Relaxed structures from a DFT study of SiH2Cl2 adsorbed on β-Si3N4(0001) with 6.0 OH and 6.0 NH per nm²

They can include metastable forms and reference structures, such as a clean host or a free molecule. Learned potentials proposed many of the starting structures, and made any amorphous part.

A slab (Cl2H38N60O9Si46), relaxed in r2SCAN+rVV10 with the first 60 atoms held:
155
Lattice="13.1581 0 0 -6.5791 11.3953 0 0 0 29" pbc="T T F"
H 10.907 0.976 5
H 6.859 1.361 5
H 1.971 1.461 5
H 4.328 4.775 5
H 0.28 5.159 5
H 8.55 5.26 5
H -2.251 8.573 5
H 6.859 8.957 5
H 1.971 9.058 5
H 4.546 1.866 5.36
H -0.657 2.727 5.36
H 9.268 3.005 5.359
H -2.033 5.664 5.36
H 5.922 6.525 5.36
H 2.689 6.803 5.359
H 4.546 9.463 5.36
H -0.657 10.323 5.36
H -3.89 10.602 5.359
N 8.772 0 6.197
Si 10.487 0.212 6.197
Si 7.731 1.379 6.197
Si 1.52 2.207 6.197
N -0.203 2.392 6.197
N 4.609 2.426 6.197
N 8.752 2.779 6.197
N 2.193 3.798 6.197
Si 3.908 4.011 6.197
Si 1.152 5.177 6.197
Si 8.099 6.006 6.197
N -1.97 6.225 6.197
N 6.376 6.191 6.197
N 2.173 6.577 6.197
N -4.386 7.597 6.197
Si -2.672 7.809 6.197
Si 7.731 8.975 6.197
Si 1.52 9.804 6.197
N -0.203 9.989 6.197
N 4.609 10.023 6.197
N -4.406 10.375 6.197
N 4.386 0 7.649
N 10.985 1.02 7.649
N 1.97 1.372 7.649
N 6.782 1.406 7.649
Si 5.059 1.591 7.649
Si -1.152 2.42 7.649
Si 9.251 3.586 7.649
N -2.193 3.799 7.649
N 4.406 4.818 7.649
N 0.203 5.205 7.649
N 8.549 5.171 7.649
Si -1.52 5.389 7.649
Si 5.427 6.218 7.649
Si 2.672 7.384 7.649
N 4.386 7.597 7.649
N -2.173 8.617 7.649
N 1.97 8.969 7.649
N 6.782 9.003 7.649
Si 5.059 9.188 7.649
Si -1.152 10.017 7.649
Si -3.908 11.183 7.649
N 8.772 -0.001 9.118
Si 10.492 0.198 9.098
Si 7.74 1.39 9.098
Si 1.504 2.209 9.099
N -0.221 2.397 9.099
N 4.615 2.408 9.101
N 8.765 2.791 9.099
N 2.193 3.798 9.12
Si 3.913 3.996 9.099
Si 1.161 5.189 9.098
Si 8.083 6.008 9.098
N -1.965 6.208 9.1
N 6.357 6.195 9.101
N 2.187 6.589 9.1
N -4.386 7.597 9.119
Si -2.666 7.796 9.099
Si 7.74 8.988 9.098
Si 1.505 9.806 9.099
N -0.221 9.992 9.101
N 4.614 10.005 9.1
N -4.392 10.388 9.1
N 10.996 0.995 10.548
N 4.412 4.795 10.55
N 0.221 5.226 10.55
N 8.522 5.175 10.548
N 1.945 8.973 10.549
N 6.798 9.024 10.548
N 1.941 1.376 10.551
N 6.801 1.425 10.55
Si 5.081 1.588 10.566
Si -1.166 2.406 10.561
Si 9.245 3.606 10.561
Si -1.499 5.386 10.562
Si 5.413 6.202 10.565
Si 2.664 7.402 10.565
N -2.166 8.592 10.552
Si 5.078 9.184 10.564
Si -1.163 10.001 10.567
Si -3.912 11.202 10.562
N 4.388 0 10.665
N -2.193 3.8 10.658
N 4.386 7.597 10.664
Si 10.472 0.223 12.016
Si 7.737 1.359 12.013
Si 1.532 2.218 12.018
N -0.17 2.426 11.965
N 4.573 2.453 11.965
N 8.761 2.735 11.965
Si 3.889 4.022 12.019
Si 1.151 5.156 12.018
Si 8.115 6.014 12.015
N -2.01 6.241 11.969
N 6.412 6.215 11.969
N 2.176 6.531 11.969
Si -2.69 7.814 12.015
Si 7.729 8.953 12.014
Si 1.54 9.813 12.018
N -0.162 10.005 11.968
N 4.572 10.042 11.971
N -4.402 10.329 11.968
N 8.775 -0.001 12.139
N 2.191 3.796 12.149
N 8.771 7.595 12.139
H 9.527 2.648 12.633
H -0.479 3.133 12.631
H -2.47 5.62 12.634
H 2.943 6.444 12.636
H 6.103 6.921 12.637
H 4.107 9.423 12.635
H -3.629 10.239 12.627
H 4.157 1.832 12.658
H -0.486 10.684 12.657
H 1.835 0.416 13.195
O 10.925 1.092 13.321
O 6.779 1.333 13.332
O 2.018 1.363 13.322
H 11.844 1.398 13.258
H 6.092 2.015 13.322
H 8.448 4.241 13.261
O 4.337 4.896 13.322
O 0.172 5.116 13.323
H 5.259 5.192 13.267
O 8.642 5.19 13.321
H -0.551 5.76 13.261
H 1.87 8.042 13.267
O -2.248 8.665 13.338
H -1.318 8.939 13.323
O 6.755 8.916 13.323
O 2.074 8.989 13.321
H 6.029 9.556 13.257
H 4.36 -0.001 13.742
Si 4.435 0.052 15.213
Cl 4.609 2.013 15.744
Cl -0.504 10.375 15.773
H -3.345 10.877 15.843

A slab (Cl2H38N60O9Si46), relaxed in r2SCAN+rVV10 with the first 60 atoms held:
155
Lattice="13.1581 0 0 -6.5791 11.3953 0 0 0 29" pbc="T T F"
H 10.907 0.976 5
H 6.859 1.361 5
H 1.971 1.461 5
H 4.328 4.775 5
H 0.28 5.159 5
H 8.55 5.26 5
H -2.251 8.573 5
H 6.859 8.957 5
H 1.971 9.058 5
H 4.546 1.866 5.36
H -0.657 2.727 5.36
H 9.268 3.005 5.359
H -2.033 5.664 5.36
H 5.922 6.525 5.36
H 2.689 6.803 5.359
H 4.546 9.463 5.36
H -0.657 10.323 5.36
H -3.89 10.602 5.359
N 8.772 0 6.197
Si 10.487 0.212 6.197
Si 7.731 1.379 6.197
Si 1.52 2.207 6.197
N -0.203 2.392 6.197
N 4.609 2.426 6.197
N 8.752 2.779 6.197
N 2.193 3.798 6.197
Si 3.908 4.011 6.197
Si 1.152 5.177 6.197
Si 8.099 6.006 6.197
N -1.97 6.225 6.197
N 6.376 6.191 6.197
N 2.173 6.577 6.197
N -4.386 7.597 6.197
Si -2.672 7.809 6.197
Si 7.731 8.975 6.197
Si 1.52 9.804 6.197
N -0.203 9.989 6.197
N 4.609 10.023 6.197
N -4.406 10.375 6.197
N 4.386 0 7.649
N 10.985 1.02 7.649
N 1.97 1.372 7.649
N 6.782 1.406 7.649
Si 5.059 1.591 7.649
Si -1.152 2.42 7.649
Si 9.251 3.586 7.649
N -2.193 3.799 7.649
N 4.406 4.818 7.649
N 0.203 5.205 7.649
N 8.549 5.171 7.649
Si -1.52 5.389 7.649
Si 5.427 6.218 7.649
Si 2.672 7.384 7.649
N 4.386 7.597 7.649
N -2.173 8.617 7.649
N 1.97 8.969 7.649
N 6.782 9.003 7.649
Si 5.059 9.188 7.649
Si -1.152 10.017 7.649
Si -3.908 11.183 7.649
N 8.772 0 9.121
Si 10.493 0.198 9.098
Si 7.739 1.391 9.098
Si 1.505 2.209 9.098
N -0.221 2.397 9.098
N 4.614 2.408 9.102
N 8.765 2.791 9.099
N 2.193 3.798 9.119
Si 3.914 3.997 9.099
Si 1.161 5.189 9.098
Si 8.083 6.009 9.098
N -1.965 6.208 9.099
N 6.357 6.195 9.1
N 2.188 6.589 9.1
N -4.386 7.597 9.119
Si -2.666 7.796 9.098
Si 7.74 8.989 9.099
Si 1.504 9.806 9.098
N -0.221 9.994 9.099
N 4.614 10.005 9.101
N -4.392 10.389 9.101
N 10.995 0.995 10.548
N 0.221 5.228 10.548
N 8.521 5.175 10.548
N -2.163 8.591 10.55
N 1.943 8.973 10.548
N 1.941 1.376 10.55
N 6.8 1.429 10.552
Si 5.078 1.587 10.567
Si -1.167 2.407 10.56
Si 9.245 3.608 10.56
N 4.417 4.79 10.552
Si -1.5 5.387 10.562
Si 5.415 6.201 10.566
Si 2.666 7.403 10.564
N 6.802 9.025 10.551
Si 5.081 9.184 10.565
Si -1.166 10.001 10.562
Si -3.915 11.202 10.567
N 4.386 0 10.662
N -2.194 3.801 10.656
N 4.387 7.596 10.664
Si 10.474 0.223 12.016
Si 7.74 1.362 12.012
Si 1.528 2.22 12.015
N -0.173 2.427 11.964
N 4.571 2.442 11.976
N 8.765 2.735 11.965
Si 3.89 4.017 12.019
Si 1.152 5.158 12.016
Si 8.117 6.016 12.017
N -2.012 6.241 11.967
N 6.413 6.216 11.971
N 2.179 6.533 11.97
Si -2.687 7.817 12.018
Si 7.734 8.956 12.019
Si 1.538 9.815 12.014
N -0.165 10.017 11.965
N 4.57 10.042 11.969
N -4.399 10.332 11.973
N 8.775 0 12.146
N 2.192 3.798 12.14
N -4.384 7.596 12.142
H 9.534 2.647 12.629
H -0.48 3.136 12.63
H -2.471 5.62 12.634
H 2.949 6.438 12.632
H 6.107 6.926 12.636
H 4.111 9.422 12.636
H -0.487 10.716 12.634
H 4.125 1.82 12.652
H -3.639 10.259 12.65
H 1.876 8.034 13.243
H 1.845 0.445 13.265
O 10.925 1.091 13.322
O 6.776 1.338 13.331
O 2.025 1.396 13.327
H 11.843 1.4 13.259
H 6.028 1.954 13.26
H 8.448 4.239 13.254
O 4.341 4.889 13.322
O 0.173 5.116 13.32
H 5.26 5.193 13.261
O 8.643 5.187 13.319
H -0.549 5.761 13.26
O -2.228 8.674 13.326
O 6.754 8.911 13.322
H -1.314 8.991 13.261
O 2.067 8.983 13.316
H 6.034 9.557 13.264
H 0.211 10.273 14.892
Cl 4.312 0.34 15.119
Si -0.45 11.143 15.877
H 6.905 0.942 16.238
Cl -0.777 10.039 17.561

A slab (Cl2H38N60O9Si46), relaxed in r2SCAN+rVV10 with the first 60 atoms held:
155
Lattice="13.1581 0 0 -6.5791 11.3953 0 0 0 29" pbc="T T F"
H 10.907 0.976 5
H 6.859 1.361 5
H 1.971 1.461 5
H 4.328 4.775 5
H 0.28 5.159 5
H 8.55 5.26 5
H -2.251 8.573 5
H 6.859 8.957 5
H 1.971 9.058 5
H 4.546 1.866 5.36
H -0.657 2.727 5.36
H 9.268 3.005 5.359
H -2.033 5.664 5.36
H 5.922 6.525 5.36
H 2.689 6.803 5.359
H 4.546 9.463 5.36
H -0.657 10.323 5.36
H -3.89 10.602 5.359
N 8.772 0 6.197
Si 10.487 0.212 6.197
Si 7.731 1.379 6.197
Si 1.52 2.207 6.197
N -0.203 2.392 6.197
N 4.609 2.426 6.197
N 8.752 2.779 6.197
N 2.193 3.798 6.197
Si 3.908 4.011 6.197
Si 1.152 5.177 6.197
Si 8.099 6.006 6.197
N -1.97 6.225 6.197
N 6.376 6.191 6.197
N 2.173 6.577 6.197
N -4.386 7.597 6.197
Si -2.672 7.809 6.197
Si 7.731 8.975 6.197
Si 1.52 9.804 6.197
N -0.203 9.989 6.197
N 4.609 10.023 6.197
N -4.406 10.375 6.197
N 4.386 0 7.649
N 10.985 1.02 7.649
N 1.97 1.372 7.649
N 6.782 1.406 7.649
Si 5.059 1.591 7.649
Si -1.152 2.42 7.649
Si 9.251 3.586 7.649
N -2.193 3.799 7.649
N 4.406 4.818 7.649
N 0.203 5.205 7.649
N 8.549 5.171 7.649
Si -1.52 5.389 7.649
Si 5.427 6.218 7.649
Si 2.672 7.384 7.649
N 4.386 7.597 7.649
N -2.173 8.617 7.649
N 1.97 8.969 7.649
N 6.782 9.003 7.649
Si 5.059 9.188 7.649
Si -1.152 10.017 7.649
Si -3.908 11.183 7.649
N 8.773 0.003 9.116
Si 10.493 0.199 9.098
Si 7.738 1.39 9.101
Si 1.504 2.211 9.097
N -0.221 2.401 9.099
N 4.614 2.406 9.102
N 8.764 2.792 9.099
N 2.193 3.799 9.12
Si 3.915 3.994 9.099
Si 1.162 5.19 9.098
Si 8.082 6.005 9.098
N -1.966 6.21 9.101
N 6.357 6.192 9.101
N 2.187 6.59 9.1
N 8.769 7.595 9.121
Si -2.67 7.797 9.099
Si 7.738 8.986 9.097
Si 1.51 9.808 9.097
N -0.219 9.989 9.101
N 4.617 10.007 9.1
N -4.397 10.387 9.097
N 11 0.995 10.548
N 1.941 1.378 10.548
N 0.22 5.228 10.549
N 1.98 8.986 10.539
N 6.797 9.018 10.548
N 6.799 1.423 10.553
Si 5.08 1.58 10.569
Si -1.165 2.408 10.561
Si 9.242 3.599 10.565
N 4.414 4.79 10.551
N 8.52 5.172 10.55
Si -1.5 5.387 10.562
Si 5.413 6.199 10.564
Si 2.668 7.407 10.561
N -2.183 8.599 10.555
Si 5.076 9.183 10.563
Si -1.159 9.998 10.567
Si -3.915 11.203 10.557
N -2.195 3.801 10.664
N 4.39 7.594 10.664
N -2.197 11.39 10.66
N -0.141 9.972 11.928
Si 10.475 0.223 12.016
Si 7.725 1.343 12.025
Si 1.535 2.219 12.014
N -0.169 2.425 11.967
N 4.569 2.444 11.968
N 8.755 2.725 11.966
Si 3.89 4.016 12.018
Si 1.154 5.161 12.015
Si 8.11 6.008 12.016
N -2.014 6.246 11.971
N 6.408 6.21 11.973
N 2.177 6.535 11.964
Si -2.693 7.819 12.008
Si 7.726 8.954 12.011
Si 1.542 9.811 12.011
N 4.579 10.041 11.974
N -4.413 10.331 11.958
N 2.191 3.8 12.146
N 2.204 11.391 12.142
N 8.765 7.591 12.154
H 9.526 2.631 12.627
H -0.472 3.14 12.628
H -2.485 5.619 12.624
H 2.94 6.458 12.636
H 6.102 6.924 12.634
H 4.103 9.422 12.63
H -3.653 10.287 12.633
H 4.148 1.826 12.66
H -0.614 10.19 12.796
H 11.851 1.409 13.236
H 8.46 4.226 13.236
H -0.55 5.776 13.233
H 6.025 9.555 13.248
H 1.822 0.45 13.284
O 10.937 1.092 13.319
O 2.041 1.393 13.325
H 6.071 1.991 13.322
O 4.346 4.882 13.326
O 0.17 5.13 13.318
H 5.264 5.19 13.251
O 8.639 5.178 13.32
H 1.836 8.053 13.278
O -2.198 8.709 13.301
O 6.758 8.921 13.327
O 2.065 8.994 13.326
O 6.785 1.338 13.354
H -2.756 8.632 14.083
H -0.953 10.819 15.091
Cl 4.406 1.979 15.651
Cl -3.738 10.409 15.651
Si -1.954 11.384 16.009
H -1.629 11.183 17.43

A slab (Cl2H38N60O9Si46), relaxed in r2SCAN+rVV10 with the first 60 atoms held:
155
Lattice="13.1581 0 0 -6.5791 11.3953 0 0 0 29" pbc="T T F"
H 10.907 0.976 5
H 6.859 1.361 5
H 1.971 1.461 5
H 4.328 4.775 5
H 0.28 5.159 5
H 8.55 5.26 5
H -2.251 8.573 5
H 6.859 8.957 5
H 1.971 9.058 5
H 4.546 1.866 5.36
H -0.657 2.727 5.36
H 9.268 3.005 5.359
H -2.033 5.664 5.36
H 5.922 6.525 5.36
H 2.689 6.803 5.359
H 4.546 9.463 5.36
H -0.657 10.323 5.36
H -3.89 10.602 5.359
N 8.772 0 6.197
Si 10.487 0.212 6.197
Si 7.731 1.379 6.197
Si 1.52 2.207 6.197
N -0.203 2.392 6.197
N 4.609 2.426 6.197
N 8.752 2.779 6.197
N 2.193 3.798 6.197
Si 3.908 4.011 6.197
Si 1.152 5.177 6.197
Si 8.099 6.006 6.197
N -1.97 6.225 6.197
N 6.376 6.191 6.197
N 2.173 6.577 6.197
N -4.386 7.597 6.197
Si -2.672 7.809 6.197
Si 7.731 8.975 6.197
Si 1.52 9.804 6.197
N -0.203 9.989 6.197
N 4.609 10.023 6.197
N -4.406 10.375 6.197
N 4.386 0 7.649
N 10.985 1.02 7.649
N 1.97 1.372 7.649
N 6.782 1.406 7.649
Si 5.059 1.591 7.649
Si -1.152 2.42 7.649
Si 9.251 3.586 7.649
N -2.193 3.799 7.649
N 4.406 4.818 7.649
N 0.203 5.205 7.649
N 8.549 5.171 7.649
Si -1.52 5.389 7.649
Si 5.427 6.218 7.649
Si 2.672 7.384 7.649
N 4.386 7.597 7.649
N -2.173 8.617 7.649
N 1.97 8.969 7.649
N 6.782 9.003 7.649
Si 5.059 9.188 7.649
Si -1.152 10.017 7.649
Si -3.908 11.183 7.649
N 8.773 0.003 9.117
Si 10.493 0.199 9.098
Si 7.738 1.39 9.101
Si 1.505 2.211 9.098
N -0.221 2.399 9.099
N 4.615 2.406 9.102
N 8.764 2.791 9.098
N 2.193 3.799 9.119
Si 3.914 3.994 9.098
Si 1.162 5.19 9.098
Si 8.082 6.005 9.098
N -1.965 6.211 9.1
N 6.357 6.193 9.101
N 2.186 6.59 9.099
N 8.769 7.595 9.121
Si -2.67 7.797 9.1
Si 7.738 8.986 9.097
Si 1.51 9.807 9.097
N -0.219 9.989 9.101
N 4.617 10.007 9.099
N -4.397 10.388 9.098
N 10.998 0.994 10.549
N 4.412 4.793 10.549
N 0.22 5.226 10.548
N 8.521 5.171 10.549
N 1.981 8.987 10.539
N 6.796 9.018 10.547
N 1.942 1.378 10.55
N 6.799 1.422 10.554
Si 5.08 1.582 10.568
Si -1.165 2.406 10.561
Si 9.244 3.599 10.562
Si -1.499 5.386 10.561
Si 5.412 6.2 10.563
Si 2.668 7.406 10.561
N -2.184 8.599 10.558
Si 5.075 9.183 10.563
Si -1.16 9.998 10.567
Si -3.916 11.203 10.559
N -2.194 3.8 10.66
N 4.39 7.594 10.664
N -2.197 11.391 10.66
N -0.142 9.965 11.928
Si 10.474 0.223 12.018
Si 7.729 1.346 12.024
Si 1.533 2.22 12.016
N -0.17 2.424 11.967
N 4.572 2.452 11.965
N 8.76 2.725 11.963
Si 3.888 4.022 12.017
Si 1.153 5.161 12.015
Si 8.109 6.005 12.014
N -2.015 6.242 11.969
N 6.408 6.208 11.972
N 2.176 6.535 11.963
Si -2.695 7.814 12.008
Si 7.724 8.951 12.01
Si 1.543 9.809 12.011
N 4.577 10.042 11.973
N -4.416 10.329 11.96
N 2.191 3.799 12.146
N 2.2 11.391 12.145
N 8.764 7.588 12.15
H 9.529 2.635 12.627
H -0.475 3.137 12.63
H -2.482 5.614 12.623
H 2.935 6.462 12.639
H 6.102 6.92 12.635
H 4.107 9.422 12.633
H -3.659 10.287 12.638
H 4.151 1.832 12.655
H -0.619 10.158 12.799
H 11.848 1.405 13.246
H 8.459 4.229 13.248
H -0.548 5.776 13.241
H 1.798 0.448 13.28
O 10.932 1.092 13.321
O 2.03 1.388 13.33
H 6.09 2.05 13.286
O 4.34 4.891 13.323
O 0.169 5.127 13.318
H 5.259 5.193 13.259
O 8.64 5.18 13.32
H 1.831 8.056 13.291
O -2.207 8.685 13.32
O 6.756 8.911 13.325
O 2.064 8.996 13.329
H 6.029 9.552 13.26
O 6.786 1.377 13.356
H 4.478 0.045 13.642
H -2.764 8.561 14.098
Si 4.58 0.048 15.107
H -0.788 10.771 15.6
Cl 4.499 1.965 15.775
Cl -3.637 10.385 15.774
